Relaxed structures: Zn0.125Cd0.875Te/Hg0.5625Mg0.4375Te on Zn0.25Cd0.75Te(001)

Each layer is strained to the substrate's lattice, and an alloy is one quasirandom cell.

Bulk Hg0.5625Mg0.4375Te, strained in its (001) plane (9 Hg, 7 Mg and 16 Te atoms), relaxed in r2SCAN+rVV10:
32
Lattice="9.0764 0 0 0 9.0764 0 0 0 13.2118" pbc="T T T"
Hg 9.073 0.003 0.845
Mg 4.537 4.54 0.831
Hg 9.064 4.556 0.847
Hg 4.545 9.066 0.834
Te 6.759 4.53 2.503
Te 2.298 4.591 2.474
Te 2.272 9.057 2.513
Te 6.808 9.06 2.541
Hg 2.274 2.294 4.135
Mg 6.809 2.267 4.114
Mg 6.808 6.782 4.137
Mg 2.268 6.809 4.157
Te 4.581 2.303 5.781
Te 9.041 2.307 5.775
Te 4.54 6.759 5.751
Te 9.073 6.757 5.751
Mg 4.541 4.541 7.436
Mg 9.074 4.54 7.44
Hg 4.552 9.067 7.404
Hg 9.07 9.07 7.401
Te 2.27 4.535 9.029
Te 6.806 4.584 9.05
Te 2.272 9.074 9.066
Te 6.811 9.05 9.102
Hg 2.273 2.274 10.728
Hg 6.803 2.286 10.72
Hg 2.275 6.798 10.735
Mg 6.799 6.795 10.732
Te 4.538 2.29 12.41
Te 9.075 2.278 12.394
Te 4.571 6.772 12.387
Te 9.049 6.818 12.366

A superlattice of the two layers (20 Cd, 13 Hg, 11 Mg, 48 Te and 4 Zn atoms), relaxed in r2SCAN:
96
Lattice="9.0764 0 0 0 9.0764 0 0 0 39.4521" pbc="T T T"
Cd 4.57 0.016 0.806
Zn 9.047 0.034 0.821
Cd 4.576 4.526 0.801
Cd 9.046 4.533 0.786
Te 2.169 0.007 2.309
Te 6.908 0.103 2.422
Te 2.271 4.538 2.402
Te 6.814 4.435 2.516
Cd 2.261 2.245 4.031
Zn 6.833 2.247 4.028
Cd 2.253 6.838 4.017
Cd 6.825 6.832 4.022
Te 4.648 2.255 5.569
Te 8.979 2.267 5.598
Te 0.004 6.807 5.699
Te 4.536 6.812 5.669
Cd 4.553 0.027 7.306
Cd 9.061 0.029 7.315
Cd 4.555 4.505 7.31
Cd 9.062 4.506 7.321
Te 2.269 0.007 8.965
Te 2.263 4.533 8.99
Te 6.815 4.537 9.017
Te 6.806 9.074 8.991
Cd 2.237 2.256 10.66
Cd 6.835 2.253 10.668
Cd 2.235 6.824 10.673
Cd 6.832 6.821 10.679
Te 4.536 2.269 12.281
Te 4.541 6.806 12.315
Te 9.075 2.166 12.382
Te 9.062 6.917 12.414
Cd 9.052 4.527 13.946
Cd 4.564 0.018 13.966
Zn 9.053 0.023 13.961
Cd 4.569 4.52 13.962
Te 2.166 0.006 15.472
Te 6.911 0.105 15.563
Te 2.269 4.533 15.575
Te 6.814 4.429 15.666
Cd 2.264 2.234 17.205
Zn 6.833 2.238 17.182
Cd 2.256 6.842 17.178
Cd 6.815 6.838 17.158
Te 4.657 2.262 18.726
Te 8.974 2.264 18.757
Te 4.541 6.785 18.823
Te 9.067 6.824 18.842
Mg 4.565 4.497 20.409
Hg 4.561 0.017 20.46
Hg 9.054 0.035 20.49
Hg 9.05 4.52 20.472
Te 2.276 0.002 22.132
Te 6.747 4.525 22.131
Te 2.318 4.565 22.06
Te 6.801 9.07 22.197
Mg 2.269 6.799 23.744
Hg 2.283 2.302 23.776
Mg 6.811 2.275 23.755
Mg 6.803 6.78 23.762
Te 4.589 2.311 25.424
Te 9.043 2.315 25.412
Te 0.004 6.752 25.359
Te 4.53 6.754 25.364
Hg 4.551 9.06 27.029
Hg 9.072 9.064 27.026
Mg 9.07 4.55 27.069
Mg 4.546 4.551 27.069
Te 2.271 4.533 28.652
Te 6.807 4.585 28.681
Te 6.809 9.042 28.738
Te 2.274 9.068 28.703
Hg 2.276 2.274 30.365
Hg 6.796 2.285 30.359
Hg 2.275 6.787 30.373
Mg 6.788 6.788 30.367
Te 9.075 2.284 32.034
Te 4.569 6.749 32.037
Te 9.04 6.804 31.993
Te 4.534 2.308 32.069
Mg 4.528 4.544 33.736
Hg 9.067 4.559 33.714
Hg 4.539 9.059 33.678
Hg 9.074 9.07 33.68
Te 6.774 4.547 35.392
Te 2.276 4.597 35.386
Te 2.263 9.024 35.36
Te 6.81 9.06 35.376
Hg 2.241 2.258 36.993
Mg 6.842 2.256 36.957
Mg 6.832 6.813 37.009
Mg 2.229 6.822 37.071
Te 4.591 2.27 38.573
Te 4.557 6.811 38.596
Te 9.033 2.165 38.676
Te 9.042 6.93 38.707
